Relaxed surfaces of Mn4GaAlC2 (P-6m2)

Miller indices refer to the conventional cell with roughly a = 2.9 Å, c = 12.4 Å. A slab's termination, or an adsorbate's site, needn't be the most stable one. Unless it was free, the lattice is the bulk crystal's, which may come from another functional.

A (10-10) slab (5 Al, 10 C, 5 Ga and 20 Mn atoms), relaxed in r2SCAN with the first 14 atoms held:
40
Lattice="2.8664 0 0 0 12.6921 0 0 0 27.5192" pbc="T T F"
Ga 0 0 12.105
Mn 0 4.236 12.105
Mn 0 8.456 12.105
Mn 1.433 2.071 12.932
Al 1.433 6.346 12.932
Mn 1.433 10.621 12.932
C 0 3.157 13.76
C 0 9.535 13.76
Ga 1.433 0 14.587
Mn 1.433 4.236 14.587
Mn 1.433 8.456 14.587
Mn 0 2.071 15.414
Al 0 6.346 15.414
Mn 0 10.621 15.414
Ga 0 0 7.189
Mn 1.433 2.113 7.966
Mn 1.433 10.579 7.966
C 0 3.247 8.677
C 0 9.446 8.677
Ga 1.433 0 9.648
Mn 1.433 4.172 9.604
Mn 1.433 8.519 9.604
Mn 0 2.063 10.436
Al 0 6.346 10.356
Mn 0 10.628 10.436
C 1.433 3.156 11.268
C 1.433 9.536 11.268
C 1.433 3.142 16.252
C 1.433 9.55 16.252
Mn 0 4.238 17.07
Mn 0 8.454 17.07
Ga 0 0 17.23
Al 1.433 6.346 17.843
Mn 1.433 2.121 17.938
Mn 1.433 10.571 17.937
C 0 3.08 18.842
C 0 9.613 18.841
Mn 1.433 4.221 19.496
Mn 1.433 8.471 19.496
Al 0 6.346 20.29

A (10-11) slab (5 Al, 10 C, 5 Ga and 20 Mn atoms, net moment 1.5 μB), relaxed in r2SCAN with the first 15 atoms held:
40
Lattice="2.8664 0 0 1.4332 12.9326 0 0 0 27.2741" pbc="T T F"
Al 2.866 5.593 11.606
C 1.433 2.304 11.806
Ga 1.433 11.98 12.012
Mn 2.866 9.788 12.427
Mn 2.866 3.205 12.826
C 1.433 8.563 13.03
Mn 1.433 0.921 13.222
Mn 2.866 7.346 13.635
Al 1.433 5.116 14.043
C 2.866 1.828 14.243
Ga 2.866 11.503 14.449
Mn 1.433 9.312 14.863
Mn 1.433 2.728 15.262
C 2.866 8.087 15.467
Mn 2.866 0.444 15.658
Ga 1.433 12.848 7.182
Mn 2.866 10.637 7.555
C 1.433 9.385 8.037
Mn 1.433 1.861 8.326
Mn 2.866 8.293 8.772
Al 1.433 6.082 9.204
C 2.866 2.821 9.253
Ga 2.866 12.434 9.605
Mn 1.433 10.256 9.98
Mn 1.433 3.645 10.293
C 2.866 9.032 10.593
Mn 2.866 1.389 10.786
Mn 1.433 7.835 11.226
Mn 1.433 6.866 16.067
Al 2.866 4.647 16.463
C 1.433 1.349 16.689
Ga 1.433 10.99 17.007
Mn 2.866 8.784 17.318
Mn 2.866 2.289 17.693
C 1.433 7.676 18.027
Mn 2.866 12.922 18.118
Mn 2.866 6.437 18.459
Al 1.433 4.254 18.926
C 2.866 0.752 19.212
Mn 1.433 1.768 20.059

A (20-21) slab (9 Al, 18 C, 9 Ga and 36 Mn atoms, net moment 1.3 μB), relaxed in r2SCAN with the first 30 atoms held:
72
Lattice="2.8664 0 0 1.4332 25.5053 0 0 0 27.0451" pbc="T T F"
Mn 1.433 16.606 11.258
Mn 2.866 10.249 11.468
C 1.433 2.74 11.565
Mn 1.433 20.806 11.669
Mn 2.866 14.371 11.871
Ga 1.433 25.022 12.081
C 1.433 9.087 12.186
Al 2.866 18.626 12.287
Mn 2.866 3.733 12.493
Mn 2.866 22.881 12.703
C 1.433 15.371 12.8
Mn 2.866 7.932 12.904
Mn 1.433 1.497 13.106
Ga 2.866 12.149 13.316
C 1.433 21.719 13.421
Al 1.433 5.752 13.522
Mn 2.866 16.365 13.729
Mn 1.433 10.007 13.938
C 2.866 2.498 14.035
Mn 2.866 20.564 14.139
Mn 1.433 14.129 14.341
Ga 2.866 24.781 14.552
C 2.866 8.845 14.656
Al 1.433 18.384 14.758
Mn 1.433 3.491 14.964
Mn 1.433 22.639 15.174
C 2.866 15.13 15.271
Mn 1.433 7.691 15.375
Mn 2.866 1.256 15.577
Ga 1.433 11.907 15.787
Ga 1.433 25.457 7.199
Mn 2.866 23.269 7.771
Mn 1.433 1.992 8.172
Ga 2.866 12.64 8.437
C 1.433 22.064 8.364
C 2.866 3.057 8.984
Mn 1.433 10.465 9.005
Mn 2.866 21.041 9.197
Mn 1.433 14.683 9.413
C 2.866 9.261 9.595
Ga 2.866 25.243 9.642
Al 1.433 18.875 9.841
Mn 1.433 3.898 9.993
Mn 1.433 23.114 10.218
C 2.866 15.715 10.26
Mn 1.433 8.244 10.422
Mn 2.866 1.728 10.629
Al 2.866 6 10.946
Ga 1.433 12.396 10.879
C 2.866 21.95 10.941
C 2.866 21.49 15.903
Al 2.866 5.519 15.976
Mn 1.433 16.128 16.198
Mn 2.866 9.737 16.425
C 1.433 2.255 16.517
Mn 1.433 20.32 16.609
Mn 2.866 13.916 16.837
C 1.433 8.703 17.243
Al 2.866 18.146 17.173
Ga 1.433 24.508 17.159
Mn 2.866 3.29 17.427
Mn 2.866 22.337 17.684
Mn 2.866 7.506 17.789
C 1.433 14.781 17.837
Mn 1.433 1.042 18.071
Al 1.433 5.374 18.462
C 1.433 21.293 18.489
Mn 2.866 15.858 18.593
Mn 2.866 20.091 19.027
C 2.866 1.91 19.085
Al 1.433 17.89 19.603
Mn 1.433 3.005 19.828

A (10-12) slab (5 Al, 10 C, 5 Ga and 20 Mn atoms, net moment 2.1 μB), relaxed in r2SCAN with the first 14 atoms held:
40
Lattice="2.8664 0 0 0 13.6286 0 0 0 25.8571" pbc="T T F"
Al 0 4.704 11.009
Mn 1.433 6.971 11.007
Mn 0 2.137 11.782
Mn 1.433 13.447 11.764
Mn 0 8.686 12.567
Ga 1.433 10.916 12.55
C 0 0.529 12.93
C 1.433 7.373 12.941
Al 1.433 3.8 13.321
Mn 0 6.066 13.319
Mn 1.433 1.232 14.094
Mn 0 12.543 14.075
Mn 1.433 7.781 14.878
Ga 0 10.011 14.862
Mn 1.433 1.595 7.164
Ga 1.433 12.616 7.829
Mn 0 10.385 7.91
C 0 2.422 8.192
C 1.433 9.071 8.17
Al 1.433 5.609 8.717
Mn 0 7.864 8.691
Mn 0 0.693 9.429
Mn 1.433 3.03 9.384
Mn 1.433 9.589 10.248
Ga 0 11.814 10.213
C 1.433 1.443 10.592
C 0 8.273 10.617
C 0 6.489 15.27
C 1.433 13.229 15.263
Al 0 2.913 15.617
Mn 1.433 5.171 15.628
Mn 0 0.351 16.411
Mn 1.433 11.627 16.492
Mn 0 6.881 17.213
Ga 1.433 9.123 17.231
C 1.433 5.656 17.7
C 0 12.265 17.665
Mn 0 4.351 17.89
Al 1.433 2.111 17.962
Mn 1.433 13.114 18.674
